Relaxed crystal structures

Ag2BeGeO4 (I-4), relaxed in r2SCAN:
{"group": "I-4", "cell": {"a": 4.955, "c": 7.67}, "sites": [["Ag", "2a", 0, 0, 0], ["Ag", "2c", 0, 0.5, 0.25], ["Be", "2b", 0, 0, 0.5], ["Ge", "2d", 0, 0.5, 0.75], ["O", "8g", 0.134, 0.2408, 0.6194]]}

Ag2CdGeO4 (I-4), relaxed in r2SCAN:
{"group": "I-4", "cell": {"a": 5.94, "c": 6.317}, "sites": [["Ag", "2a", 0, 0, 0], ["Ag", "2c", 0, 0.5, 0.25], ["Cd", "2b", 0, 0, 0.5], ["Ge", "2d", 0, 0.5, 0.75], ["O", "8g", 0.1602, 0.3208, 0.5863]]}

AgGe4Te5 (I4/mmm), relaxed in r2SCAN:
{"group": "I4/mmm", "cell": {"a": 4.172, "c": 29.888}, "sites": [["Ag", "2a", 0, 0, 0], ["Ge", "4e", 0, 0, 0.1974], ["Ge", "4e", 0, 0, 0.4006], ["Te", "2b", 0, 0, 0.5], ["Te", "4e", 0, 0, 0.1012], ["Te", "4e", 0, 0, 0.3002]]}

Ag4GeTe4 (Cmcm), relaxed in r2SCAN:
{"group": "Cmcm", "cell": {"a": 11.644, "b": 9.72, "c": 9.218}, "sites": [["Ag", "8e", 0.1807, 0, 0], ["Ag", "8g", 0.1347, 0.2071, 0.25], ["Ge", "4c", 0, 0.6408, 0.25], ["Te", "8f", 0, 0.1939, 0.5237], ["Te", "8g", 0.1893, 0.4927, 0.25]]}

Ag4GeTe4 (P21/c), relaxed in r2SCAN:
{"group": "P2_1/c", "cell": {"a": 9.028, "b": 7.545, "c": 15.615, "beta": 89.02}, "sites": [["Ag", "4e", 0.0217, 0.3834, 0.1587], ["Ag", "4e", 0.5372, 0.3766, 0.1514], ["Ag", "4e", 0.6264, 0.0968, 0.4654], ["Ag", "4e", 0.2528, 0.8962, 0.1182], ["Ge", "4e", 0.2439, 0.3622, 0.4059], ["Te", "4e", 0.0126, 0.2475, 0.3253], ["Te", "4e", 0.4792, 0.2481, 0.3196], ["Te", "4e", 0.2663, 0.2481, 0.5644], ["Te", "4e", 0.2165, 0.7074, 0.4162]]}
